Relaxed crystal structures

Ca16MnSn15O48 (P-1), relaxed in r2SCANh:
{"group": "P-1", "cell": {"a": 10.967, "b": 11.101, "c": 11.117, "alpha": 61.07, "beta": 60.47, "gamma": 60.42}, "sites": [["Ca", "2i", 0.1143, 0.6601, 0.0968], ["Ca", "2i", 0.1163, 0.0956, 0.1462], ["Ca", "2i", 0.1156, 0.1503, 0.6044], ["Ca", "2i", 0.1175, 0.5981, 0.6513], ["Ca", "2i", 0.373, 0.9019, 0.8517], ["Ca", "2i", 0.38, 0.3494, 0.9032], ["Ca", "2i", 0.3812, 0.8492, 0.3997], ["Ca", "2i", 0.3827, 0.4, 0.3482], ["Mn", "1a", 0, 0, 0], ["Sn", "1b", 0, 0, 0.5], ["Sn", "1c", 0, 0.5, 0], ["Sn", "1d", 0.5, 0, 0], ["Sn", "1e", 0.5, 0.5, 0], ["Sn", "1f", 0.5, 0, 0.5], ["Sn", "1g", 0, 0.5, 0.5], ["Sn", "1h", 0.5, 0.5, 0.5], ["Sn", "2i", 0.2475, 0.7521, 0.7503], ["Sn", "2i", 0.2493, 0.2485, 0.7503], ["Sn", "2i", 0.2499, 0.2491, 0.2503], ["Sn", "2i", 0.25, 0.7507, 0.2475], ["O", "2i", 0.0709, 0.1767, 0.3789], ["O", "2i", 0.0712, 0.6768, 0.8767], ["O", "2i", 0.0722, 0.3777, 0.6761], ["O", "2i", 0.0732, 0.8814, 0.1636], ["O", "2i", 0.1205, 0.1195, 0.9244], ["O", "2i", 0.1224, 0.6306, 0.4235], ["O", "2i", 0.1249, 0.4279, 0.1266], ["O", "2i", 0.1251, 0.9271, 0.6258], ["O", "2i", 0.1614, 0.8672, 0.8945], ["O", "2i", 0.1752, 0.3906, 0.8579], ["O", "2i", 0.1748, 0.8947, 0.3533], ["O", "2i", 0.1765, 0.355, 0.395], ["O", "2i", 0.3213, 0.1432, 0.1064], ["O", "2i", 0.323, 0.6444, 0.6063], ["O", "2i", 0.324, 0.1073, 0.6422], ["O", "2i", 0.3235, 0.6061, 0.1434], ["O", "2i", 0.3726, 0.5775, 0.874], ["O", "2i", 0.3754, 0.3722, 0.5739], ["O", "2i", 0.3762, 0.0726, 0.3726], ["O", "2i", 0.377, 0.8717, 0.0729], ["O", "2i", 0.4259, 0.1217, 0.8249], ["O", "2i", 0.4257, 0.8247, 0.6267], ["O", "2i", 0.4282, 0.6227, 0.3229], ["O", "2i", 0.4292, 0.3227, 0.122]]}

Ca16Sn15PO48 (P-1), relaxed in r2SCANh:
{"group": "P-1", "cell": {"a": 10.971, "b": 11.104, "c": 11.126, "alpha": 61.08, "beta": 60.48, "gamma": 60.41}, "sites": [["Ca", "2i", 0.116, 0.1011, 0.1529], ["Ca", "2i", 0.1183, 0.6509, 0.1023], ["Ca", "2i", 0.1215, 0.1496, 0.5951], ["Ca", "2i", 0.1279, 0.5986, 0.6485], ["Ca", "2i", 0.3827, 0.4047, 0.356], ["Ca", "2i", 0.3834, 0.9022, 0.8492], ["Ca", "2i", 0.3852, 0.8399, 0.4042], ["Ca", "2i", 0.3855, 0.3495, 0.8945], ["Sn", "1a", 0, 0, 0], ["Sn", "1b", 0, 0, 0.5], ["Sn", "1c", 0, 0.5, 0], ["Sn", "1d", 0.5, 0, 0], ["Sn", "1e", 0.5, 0.5, 0], ["Sn", "1f", 0.5, 0, 0.5], ["Sn", "1g", 0, 0.5, 0.5], ["Sn", "2i", 0.2491, 0.7492, 0.2537], ["Sn", "2i", 0.25, 0.2519, 0.249], ["Sn", "2i", 0.251, 0.2516, 0.7508], ["Sn", "2i", 0.2544, 0.7468, 0.7503], ["P", "1h", 0.5, 0.5, 0.5], ["O", "2i", 0.0705, 0.8779, 0.1783], ["O", "2i", 0.0713, 0.1774, 0.3785], ["O", "2i", 0.0772, 0.3806, 0.6735], ["O", "2i", 0.0769, 0.6745, 0.8688], ["O", "2i", 0.1235, 0.4288, 0.127], ["O", "2i", 0.1233, 0.6282, 0.4275], ["O", "2i", 0.1237, 0.1286, 0.9271], ["O", "2i", 0.1319, 0.9187, 0.6233], ["O", "2i", 0.1771, 0.3928, 0.8574], ["O", "2i", 0.1771, 0.8937, 0.3564], ["O", "2i", 0.1784, 0.8545, 0.8947], ["O", "2i", 0.1789, 0.3571, 0.394], ["O", "2i", 0.3228, 0.1457, 0.1041], ["O", "2i", 0.325, 0.1111, 0.6412], ["O", "2i", 0.3258, 0.6037, 0.1493], ["O", "2i", 0.3531, 0.6202, 0.5978], ["O", "2i", 0.3758, 0.0727, 0.3728], ["O", "2i", 0.3763, 0.5718, 0.8732], ["O", "2i", 0.3799, 0.8657, 0.0787], ["O", "2i", 0.3885, 0.3917, 0.5706], ["O", "2i", 0.4286, 0.1226, 0.8223], ["O", "2i", 0.4297, 0.3232, 0.1201], ["O", "2i", 0.4297, 0.8217, 0.6206], ["O", "2i", 0.4319, 0.6092, 0.3495]]}

Ca16Sn15AsO48 (P-1), relaxed in r2SCANh:
{"group": "P-1", "cell": {"a": 10.985, "b": 11.127, "c": 11.138, "alpha": 61.1, "beta": 60.47, "gamma": 60.44}, "sites": [["Ca", "2i", 0.1176, 0.0997, 0.1518], ["Ca", "2i", 0.1184, 0.6507, 0.0995], ["Ca", "2i", 0.1193, 0.1509, 0.5973], ["Ca", "2i", 0.1226, 0.598, 0.6499], ["Ca", "2i", 0.383, 0.3492, 0.8986], ["Ca", "2i", 0.3828, 0.4035, 0.3511], ["Ca", "2i", 0.3829, 0.9014, 0.8486], ["Ca", "2i", 0.3844, 0.8434, 0.4023], ["Sn", "1a", 0, 0, 0], ["Sn", "1b", 0, 0, 0.5], ["Sn", "1c", 0, 0.5, 0], ["Sn", "1d", 0.5, 0, 0], ["Sn", "1e", 0.5, 0.5, 0], ["Sn", "1f", 0.5, 0, 0.5], ["Sn", "1g", 0, 0.5, 0.5], ["Sn", "2i", 0.2493, 0.7502, 0.251], ["Sn", "2i", 0.25, 0.2505, 0.25], ["Sn", "2i", 0.2498, 0.2503, 0.7505], ["Sn", "2i", 0.2512, 0.7493, 0.7503], ["As", "1h", 0.5, 0.5, 0.5], ["O", "2i", 0.0716, 0.1768, 0.3779], ["O", "2i", 0.0716, 0.878, 0.1767], ["O", "2i", 0.0733, 0.3784, 0.6755], ["O", "2i", 0.0737, 0.6754, 0.876], ["O", "2i", 0.1235, 0.628, 0.4264], ["O", "2i", 0.1237, 0.1279, 0.9264], ["O", "2i", 0.1236, 0.4264, 0.1279], ["O", "2i", 0.1256, 0.924, 0.6269], ["O", "2i", 0.1759, 0.3933, 0.8571], ["O", "2i", 0.1763, 0.8939, 0.3565], ["O", "2i", 0.177, 0.8557, 0.8942], ["O", "2i", 0.1776, 0.3564, 0.3939], ["O", "2i", 0.3242, 0.1072, 0.6433], ["O", "2i", 0.3239, 0.1445, 0.1055], ["O", "2i", 0.3245, 0.6058, 0.1452], ["O", "2i", 0.3325, 0.6371, 0.6058], ["O", "2i", 0.3757, 0.073, 0.3727], ["O", "2i", 0.3762, 0.5734, 0.8727], ["O", "2i", 0.3768, 0.871, 0.0754], ["O", "2i", 0.3779, 0.3773, 0.5751], ["O", "2i", 0.4275, 0.1225, 0.8241], ["O", "2i", 0.4269, 0.6201, 0.3315], ["O", "2i", 0.428, 0.3239, 0.1215], ["O", "2i", 0.4286, 0.8234, 0.6221]]}

Ca16Sn15AsO48 (P-1), relaxed in r2SCAN:
{"group": "P-1", "cell": {"a": 11.014, "b": 11.159, "c": 11.171, "alpha": 61.12, "beta": 60.49, "gamma": 60.45}, "sites": [["Ca", "2i", 0.1174, 0.0995, 0.1522], ["Ca", "2i", 0.1183, 0.651, 0.0992], ["Ca", "2i", 0.1192, 0.1512, 0.5969], ["Ca", "2i", 0.1225, 0.5976, 0.6502], ["Ca", "2i", 0.3832, 0.3488, 0.8989], ["Ca", "2i", 0.3829, 0.4039, 0.3508], ["Ca", "2i", 0.3831, 0.9017, 0.8484], ["Ca", "2i", 0.3845, 0.8431, 0.4026], ["Sn", "1a", 0, 0, 0], ["Sn", "1b", 0, 0, 0.5], ["Sn", "1c", 0, 0.5, 0], ["Sn", "1d", 0.5, 0, 0], ["Sn", "1e", 0.5, 0.5, 0], ["Sn", "1f", 0.5, 0, 0.5], ["Sn", "1g", 0, 0.5, 0.5], ["Sn", "2i", 0.2492, 0.7503, 0.251], ["Sn", "2i", 0.25, 0.2505, 0.25], ["Sn", "2i", 0.2498, 0.2503, 0.7506], ["Sn", "2i", 0.2513, 0.7493, 0.7503], ["As", "1h", 0.5, 0.5, 0.5], ["O", "2i", 0.071, 0.1773, 0.378], ["O", "2i", 0.0708, 0.8782, 0.1774], ["O", "2i", 0.0727, 0.3786, 0.676], ["O", "2i", 0.0732, 0.6759, 0.876], ["O", "2i", 0.1235, 0.427, 0.128], ["O", "2i", 0.1234, 0.6281, 0.427], ["O", "2i", 0.1235, 0.1281, 0.9271], ["O", "2i", 0.1258, 0.9245, 0.6269], ["O", "2i", 0.1766, 0.3937, 0.8567], ["O", "2i", 0.177, 0.8944, 0.356], ["O", "2i", 0.1783, 0.356, 0.3943], ["O", "2i", 0.1778, 0.8552, 0.8947], ["O", "2i", 0.3231, 0.145, 0.1049], ["O", "2i", 0.3235, 0.1067, 0.6439], ["O", "2i", 0.3238, 0.6053, 0.1457], ["O", "2i", 0.3319, 0.6373, 0.6054], ["O", "2i", 0.3757, 0.0724, 0.3726], ["O", "2i", 0.3764, 0.5728, 0.8726], ["O", "2i", 0.377, 0.8707, 0.0748], ["O", "2i", 0.3781, 0.3773, 0.5745], ["O", "2i", 0.4281, 0.1224, 0.8235], ["O", "2i", 0.4275, 0.6199, 0.3311], ["O", "2i", 0.4286, 0.3234, 0.1213], ["O", "2i", 0.4293, 0.8227, 0.6219]]}

Ca16ScSn14O46(NO2) (P-1), no spin, relaxed in r2SCANh:
{"group": "P-1", "cell": {"a": 11.038, "b": 11.188, "c": 11.237, "alpha": 61.11, "beta": 60.2, "gamma": 60.18}, "sites": [["Ca", "2i", 0.1228, 0.0997, 0.1461], ["Ca", "2i", 0.1143, 0.6542, 0.1029], ["Ca", "2i", 0.1174, 0.151, 0.595], ["Ca", "2i", 0.1078, 0.5895, 0.6558], ["Ca", "2i", 0.3756, 0.4146, 0.3557], ["Ca", "2i", 0.3844, 0.9042, 0.854], ["Ca", "2i", 0.3922, 0.8451, 0.3895], ["Ca", "2i", 0.3877, 0.3439, 0.8972], ["Sc", "1a", 0, 0, 0], ["Sn", "1b", 0, 0, 0.5], ["Sn", "1c", 0, 0.5, 0], ["Sn", "1d", 0.5, 0, 0], ["Sn", "1e", 0.5, 0.5, 0], ["Sn", "1f", 0.5, 0, 0.5], ["Sn", "1g", 0, 0.5, 0.5], ["Sn", "2i", 0.2449, 0.7552, 0.2473], ["Sn", "2i", 0.2523, 0.2513, 0.2493], ["Sn", "2i", 0.2467, 0.2461, 0.7515], ["Sn", "2i", 0.2489, 0.7621, 0.7615], ["N", "1h", 0.5, 0.5, 0.5], ["O", "2i", 0.0682, 0.8833, 0.1815], ["O", "2i", 0.0731, 0.1771, 0.382], ["O", "2i", 0.0679, 0.3791, 0.6761], ["O", "2i", 0.0834, 0.6747, 0.8642], ["O", "2i", 0.1195, 0.4271, 0.1312], ["O", "2i", 0.1239, 0.6255, 0.4274], ["O", "2i", 0.1177, 0.1363, 0.9259], ["O", "2i", 0.1407, 0.9108, 0.6192], ["O", "2i", 0.1742, 0.3945, 0.8582], ["O", "2i", 0.1713, 0.8995, 0.3566], ["O", "2i", 0.1845, 0.8529, 0.9024], ["O", "2i", 0.1785, 0.3557, 0.3932], ["O", "2i", 0.3253, 0.1456, 0.1069], ["O", "2i", 0.32, 0.0939, 0.6496], ["O", "2i", 0.3214, 0.6077, 0.1396], ["O", "2i", 0.4049, 0.5704, 0.5699], ["O", "2i", 0.3823, 0.0743, 0.3675], ["O", "2i", 0.3838, 0.5725, 0.8586], ["O", "2i", 0.3679, 0.8837, 0.0736], ["O", "2i", 0.3671, 0.3606, 0.5821], ["O", "2i", 0.4246, 0.1204, 0.8287], ["O", "2i", 0.4292, 0.3251, 0.1146], ["O", "2i", 0.4314, 0.8146, 0.6099], ["O", "2i", 0.4164, 0.6407, 0.3152]]}

Ca16AlSn14TaO48 (P-1), no spin, relaxed in r2SCANh:
{"group": "P-1", "cell": {"a": 10.962, "b": 11.1, "c": 11.108, "alpha": 61.03, "beta": 60.46, "gamma": 60.41}, "sites": [["Ca", "2i", 0.1198, 0.1008, 0.1501], ["Ca", "2i", 0.1215, 0.6459, 0.0994], ["Ca", "2i", 0.1183, 0.1516, 0.5973], ["Ca", "2i", 0.1304, 0.5976, 0.6459], ["Ca", "2i", 0.3857, 0.4048, 0.3543], ["Ca", "2i", 0.384, 0.901, 0.847], ["Ca", "2i", 0.3876, 0.8365, 0.4023], ["Ca", "2i", 0.3844, 0.3511, 0.8934], ["Ta", "1a", 0, 0, 0], ["Sn", "1b", 0, 0, 0.5], ["Sn", "1c", 0, 0.5, 0], ["Sn", "1d", 0.5, 0, 0], ["Sn", "1e", 0.5, 0.5, 0], ["Sn", "1f", 0.5, 0, 0.5], ["Sn", "1g", 0, 0.5, 0.5], ["Sn", "2i", 0.2529, 0.7481, 0.253], ["Sn", "2i", 0.2501, 0.2505, 0.2505], ["Sn", "2i", 0.2522, 0.2536, 0.7457], ["Sn", "2i", 0.2523, 0.7473, 0.7474], ["Al", "1h", 0.5, 0.5, 0.5], ["O", "2i", 0.0744, 0.8813, 0.1684], ["O", "2i", 0.0704, 0.1778, 0.378], ["O", "2i", 0.0718, 0.3772, 0.6769], ["O", "2i", 0.0733, 0.6763, 0.8786], ["O", "2i", 0.1228, 0.4254, 0.1288], ["O", "2i", 0.1195, 0.632, 0.4256], ["O", "2i", 0.1214, 0.1241, 0.923], ["O", "2i", 0.1238, 0.9247, 0.629], ["O", "2i", 0.1745, 0.3913, 0.8592], ["O", "2i", 0.1756, 0.8953, 0.3555], ["O", "2i", 0.1683, 0.8628, 0.8932], ["O", "2i", 0.1799, 0.357, 0.3938], ["O", "2i", 0.3248, 0.1455, 0.1044], ["O", "2i", 0.3236, 0.1081, 0.6429], ["O", "2i", 0.3245, 0.6069, 0.1452], ["O", "2i", 0.3379, 0.634, 0.6077], ["O", "2i", 0.3752, 0.0707, 0.3736], ["O", "2i", 0.3715, 0.5752, 0.8773], ["O", "2i", 0.3738, 0.8737, 0.075], ["O", "2i", 0.3773, 0.38, 0.577], ["O", "2i", 0.4255, 0.1217, 0.8252], ["O", "2i", 0.4284, 0.3238, 0.1205], ["O", "2i", 0.4278, 0.824, 0.627], ["O", "2i", 0.4243, 0.6208, 0.3352]]}

Ca16Sn15O46(CO2) (P-1), relaxed in r2SCANh:
{"group": "P-1", "cell": {"a": 11.036, "b": 11.099, "c": 11.148, "alpha": 61.72, "beta": 60.83, "gamma": 60.62}, "sites": [["Ca", "2i", 0.1348, 0.6457, 0.1008], ["Ca", "2i", 0.1394, 0.1516, 0.5902], ["Ca", "2i", 0.1447, 0.0984, 0.15], ["Ca", "2i", 0.1532, 0.5806, 0.6441], ["Ca", "2i", 0.3609, 0.415, 0.3506], ["Ca", "2i", 0.3735, 0.3472, 0.8956], ["Ca", "2i", 0.3771, 0.8946, 0.8517], ["Ca", "2i", 0.3801, 0.8313, 0.3924], ["Sn", "1a", 0, 0, 0], ["Sn", "1b", 0, 0, 0.5], ["Sn", "1c", 0, 0.5, 0], ["Sn", "1d", 0.5, 0, 0], ["Sn", "1e", 0.5, 0.5, 0], ["Sn", "1f", 0.5, 0, 0.5], ["Sn", "1g", 0, 0.5, 0.5], ["Sn", "2i", 0.2279, 0.7621, 0.759], ["Sn", "2i", 0.2394, 0.7562, 0.2482], ["Sn", "2i", 0.2457, 0.242, 0.7565], ["Sn", "2i", 0.2466, 0.2523, 0.251], ["C", "1h", 0.5, 0.5, 0.5], ["O", "2i", 0.0573, 0.854, 0.9035], ["O", "2i", 0.0608, 0.9096, 0.3467], ["O", "2i", 0.0676, 0.3899, 0.8619], ["O", "2i", 0.069, 0.3557, 0.3939], ["O", "2i", 0.1208, 0.6217, 0.3213], ["O", "2i", 0.1315, 0.1105, 0.8196], ["O", "2i", 0.1322, 0.3273, 0.1141], ["O", "2i", 0.1395, 0.8139, 0.6122], ["O", "2i", 0.1772, 0.371, 0.5742], ["O", "2i", 0.1776, 0.0725, 0.3701], ["O", "2i", 0.1781, 0.8643, 0.0687], ["O", "2i", 0.1818, 0.5744, 0.8622], ["O", "2i", 0.3061, 0.6369, 0.4146], ["O", "2i", 0.3232, 0.1093, 0.929], ["O", "2i", 0.3252, 0.4247, 0.1309], ["O", "2i", 0.3295, 0.91, 0.6177], ["O", "2i", 0.3703, 0.1791, 0.3804], ["O", "2i", 0.3697, 0.3551, 0.6914], ["O", "2i", 0.3731, 0.8784, 0.1716], ["O", "2i", 0.377, 0.6718, 0.8626], ["O", "2i", 0.419, 0.1467, 0.1063], ["O", "2i", 0.4217, 0.6126, 0.136], ["O", "2i", 0.4249, 0.0985, 0.6462], ["O", "2i", 0.4527, 0.5775, 0.5686]]}

Ca16TiSn15O48 (P-1), relaxed in r2SCANh:
{"group": "P-1", "cell": {"a": 10.979, "b": 11.123, "c": 11.128, "alpha": 89.83, "beta": 60.46, "gamma": 60.43}, "sites": [["Ca", "2i", 0.214, 0.9035, 0.1475], ["Ca", "2i", 0.2173, 0.4005, 0.6515], ["Ca", "2i", 0.2278, 0.6559, 0.9029], ["Ca", "2i", 0.2309, 0.1509, 0.4003], ["Ca", "2i", 0.2666, 0.8492, 0.6033], ["Ca", "2i", 0.27, 0.349, 0.0974], ["Ca", "2i", 0.2775, 0.0986, 0.8504], ["Ca", "2i", 0.284, 0.5984, 0.3488], ["Ti", "1a", 0, 0, 0], ["Sn", "1b", 0, 0, 0.5], ["Sn", "1c", 0, 0.5, 0], ["Sn", "1d", 0.5, 0, 0], ["Sn", "1e", 0.5, 0.5, 0], ["Sn", "1f", 0.5, 0, 0.5], ["Sn", "1g", 0, 0.5, 0.5], ["Sn", "1h", 0.5, 0.5, 0.5], ["Sn", "2i", 0.0004, 0.2497, 0.2489], ["Sn", "2i", 0.0002, 0.7511, 0.2499], ["Sn", "2i", 0.4991, 0.7509, 0.2505], ["Sn", "2i", 0.4988, 0.7508, 0.7504], ["O", "2i", 0.0294, 0.1354, 0.8925], ["O", "2i", 0.0325, 0.6443, 0.3938], ["O", "2i", 0.0441, 0.88, 0.8341], ["O", "2i", 0.0505, 0.0732, 0.6274], ["O", "2i", 0.0501, 0.3778, 0.3234], ["O", "2i", 0.05, 0.576, 0.1265], ["O", "2i", 0.07, 0.1056, 0.3546], ["O", "2i", 0.0698, 0.6066, 0.857], ["O", "2i", 0.2442, 0.8777, 0.9227], ["O", "2i", 0.2484, 0.3232, 0.8777], ["O", "2i", 0.2478, 0.6288, 0.5754], ["O", "2i", 0.2479, 0.8237, 0.3789], ["O", "2i", 0.2486, 0.1278, 0.0733], ["O", "2i", 0.2508, 0.1755, 0.6246], ["O", "2i", 0.252, 0.3722, 0.4259], ["O", "2i", 0.2519, 0.6767, 0.1215], ["O", "2i", 0.431, 0.8931, 0.6428], ["O", "2i", 0.4317, 0.3926, 0.1431], ["O", "2i", 0.4491, 0.4267, 0.8725], ["O", "2i", 0.4491, 0.6229, 0.6765], ["O", "2i", 0.4498, 0.9268, 0.3722], ["O", "2i", 0.4517, 0.1218, 0.1753], ["O", "2i", 0.4657, 0.8565, 0.1062], ["O", "2i", 0.4686, 0.3552, 0.605]]}

Ca16Sn15SiO48 (P-1), relaxed in r2SCANh:
{"group": "P-1", "cell": {"a": 10.951, "b": 11.078, "c": 11.098, "alpha": 61.03, "beta": 60.45, "gamma": 60.41}, "sites": [["Ca", "2i", 0.1167, 0.1001, 0.1512], ["Ca", "2i", 0.1185, 0.6513, 0.1015], ["Ca", "2i", 0.1201, 0.1499, 0.5972], ["Ca", "2i", 0.129, 0.5987, 0.6476], ["Ca", "2i", 0.3813, 0.9024, 0.8492], ["Ca", "2i", 0.3835, 0.404, 0.3564], ["Ca", "2i", 0.3857, 0.3501, 0.8933], ["Ca", "2i", 0.3855, 0.8392, 0.4039], ["Sn", "1a", 0, 0, 0], ["Sn", "1b", 0, 0, 0.5], ["Sn", "1c", 0, 0.5, 0], ["Sn", "1d", 0.5, 0, 0], ["Sn", "1e", 0.5, 0.5, 0], ["Sn", "1f", 0.5, 0, 0.5], ["Sn", "1g", 0, 0.5, 0.5], ["Sn", "2i", 0.2502, 0.2513, 0.2492], ["Sn", "2i", 0.2515, 0.7477, 0.2544], ["Sn", "2i", 0.2526, 0.2533, 0.7479], ["Sn", "2i", 0.2542, 0.7456, 0.7486], ["Si", "1h", 0.5, 0.5, 0.5], ["O", "2i", 0.071, 0.1774, 0.3787], ["O", "2i", 0.0733, 0.877, 0.1768], ["O", "2i", 0.0753, 0.6749, 0.8707], ["O", "2i", 0.076, 0.3796, 0.6741], ["O", "2i", 0.1222, 0.6289, 0.4272], ["O", "2i", 0.1236, 0.4282, 0.1273], ["O", "2i", 0.1253, 0.1281, 0.9245], ["O", "2i", 0.1297, 0.9204, 0.6245], ["O", "2i", 0.1761, 0.3924, 0.8584], ["O", "2i", 0.1763, 0.8554, 0.8927], ["O", "2i", 0.1764, 0.8942, 0.3566], ["O", "2i", 0.179, 0.3571, 0.3936], ["O", "2i", 0.323, 0.1452, 0.1043], ["O", "2i", 0.3255, 0.1114, 0.6406], ["O", "2i", 0.326, 0.6043, 0.1483], ["O", "2i", 0.3478, 0.6253, 0.6031], ["O", "2i", 0.3755, 0.0722, 0.3731], ["O", "2i", 0.3748, 0.5724, 0.8748], ["O", "2i", 0.3788, 0.8677, 0.0776], ["O", "2i", 0.3835, 0.3861, 0.5751], ["O", "2i", 0.4268, 0.6144, 0.3448], ["O", "2i", 0.4284, 0.1222, 0.8232], ["O", "2i", 0.4286, 0.823, 0.6228], ["O", "2i", 0.4297, 0.3229, 0.1203]]}

Ca16Sn15SiO48 (P-1), relaxed in PBEsol:
{"group": "P-1", "cell": {"a": 10.963, "b": 11.105, "c": 11.126, "alpha": 61.13, "beta": 60.49, "gamma": 60.44}, "sites": [["Ca", "2i", 0.1161, 0.0987, 0.1525], ["Ca", "2i", 0.1178, 0.6527, 0.1002], ["Ca", "2i", 0.1194, 0.1511, 0.596], ["Ca", "2i", 0.1285, 0.5974, 0.649], ["Ca", "2i", 0.382, 0.9035, 0.8482], ["Ca", "2i", 0.3839, 0.4057, 0.3553], ["Ca", "2i", 0.3862, 0.8378, 0.4051], ["Ca", "2i", 0.3865, 0.3485, 0.8947], ["Sn", "1a", 0, 0, 0], ["Sn", "1b", 0, 0, 0.5], ["Sn", "1c", 0, 0.5, 0], ["Sn", "1d", 0.5, 0, 0], ["Sn", "1e", 0.5, 0.5, 0], ["Sn", "1f", 0.5, 0, 0.5], ["Sn", "1g", 0, 0.5, 0.5], ["Sn", "2i", 0.2502, 0.2514, 0.2493], ["Sn", "2i", 0.2516, 0.7477, 0.2544], ["Sn", "2i", 0.2526, 0.2533, 0.7478], ["Sn", "2i", 0.2543, 0.7455, 0.7485], ["Si", "1h", 0.5, 0.5, 0.5], ["O", "2i", 0.0684, 0.1798, 0.3795], ["O", "2i", 0.0708, 0.8778, 0.1792], ["O", "2i", 0.0732, 0.3803, 0.6765], ["O", "2i", 0.0726, 0.6774, 0.871], ["O", "2i", 0.122, 0.6294, 0.4297], ["O", "2i", 0.1231, 0.4306, 0.128], ["O", "2i", 0.1245, 0.1291, 0.927], ["O", "2i", 0.1292, 0.9229, 0.6252], ["O", "2i", 0.179, 0.3948, 0.8561], ["O", "2i", 0.1795, 0.8531, 0.8949], ["O", "2i", 0.1796, 0.8963, 0.3545], ["O", "2i", 0.1819, 0.3547, 0.396], ["O", "2i", 0.3202, 0.1475, 0.1021], ["O", "2i", 0.3223, 0.1085, 0.6434], ["O", "2i", 0.3229, 0.6022, 0.1503], ["O", "2i", 0.3453, 0.6268, 0.601], ["O", "2i", 0.3761, 0.0699, 0.3722], ["O", "2i", 0.3757, 0.5698, 0.8737], ["O", "2i", 0.3793, 0.8671, 0.0752], ["O", "2i", 0.3836, 0.3863, 0.5727], ["O", "2i", 0.43, 0.6135, 0.3424], ["O", "2i", 0.4309, 0.1216, 0.8208], ["O", "2i", 0.4322, 0.3206, 0.1192], ["O", "2i", 0.4317, 0.8203, 0.6212]]}

Ca16Sn15SbO48 (P-1), relaxed in r2SCANh:
{"group": "P-1", "cell": {"a": 11.014, "b": 11.17, "c": 11.17, "alpha": 61.11, "beta": 60.47, "gamma": 60.46}, "sites": [["Ca", "2i", 0.1292, 0.5995, 0.6524], ["Ca", "2i", 0.1315, 0.6516, 0.0991], ["Ca", "2i", 0.1322, 0.151, 0.5977], ["Ca", "2i", 0.1329, 0.0983, 0.1513], ["Ca", "2i", 0.3675, 0.3479, 0.903], ["Ca", "2i", 0.3671, 0.4013, 0.3471], ["Ca", "2i", 0.3665, 0.8519, 0.4014], ["Ca", "2i", 0.3685, 0.9011, 0.8477], ["Sn", "1a", 0, 0, 0], ["Sn", "1b", 0, 0, 0.5], ["Sn", "1c", 0, 0.5, 0], ["Sn", "1d", 0.5, 0, 0], ["Sn", "1e", 0.5, 0.5, 0], ["Sn", "1f", 0.5, 0, 0.5], ["Sn", "1g", 0, 0.5, 0.5], ["Sn", "2i", 0.2492, 0.2496, 0.75], ["Sn", "2i", 0.2489, 0.75, 0.7508], ["Sn", "2i", 0.2502, 0.2502, 0.2497], ["Sn", "2i", 0.2503, 0.7506, 0.2486], ["Sb", "1h", 0.5, 0.5, 0.5], ["O", "2i", 0.0726, 0.8554, 0.8949], ["O", "2i", 0.0743, 0.3557, 0.3944], ["O", "2i", 0.0742, 0.3947, 0.8549], ["O", "2i", 0.0743, 0.8933, 0.3562], ["O", "2i", 0.1259, 0.1218, 0.8231], ["O", "2i", 0.1256, 0.3239, 0.1227], ["O", "2i", 0.1276, 0.6213, 0.3243], ["O", "2i", 0.1282, 0.8234, 0.6207], ["O", "2i", 0.177, 0.0749, 0.3718], ["O", "2i", 0.1782, 0.373, 0.5736], ["O", "2i", 0.1783, 0.5734, 0.8714], ["O", "2i", 0.1785, 0.8723, 0.0726], ["O", "2i", 0.3224, 0.1303, 0.9252], ["O", "2i", 0.322, 0.4267, 0.1275], ["O", "2i", 0.323, 0.9248, 0.6261], ["O", "2i", 0.3266, 0.6252, 0.4272], ["O", "2i", 0.3735, 0.8779, 0.1769], ["O", "2i", 0.374, 0.1758, 0.3777], ["O", "2i", 0.3751, 0.6759, 0.8761], ["O", "2i", 0.3762, 0.3808, 0.6724], ["O", "2i", 0.4261, 0.1062, 0.6442], ["O", "2i", 0.4268, 0.1441, 0.106], ["O", "2i", 0.4269, 0.6057, 0.1445], ["O", "2i", 0.4283, 0.6404, 0.604]]}
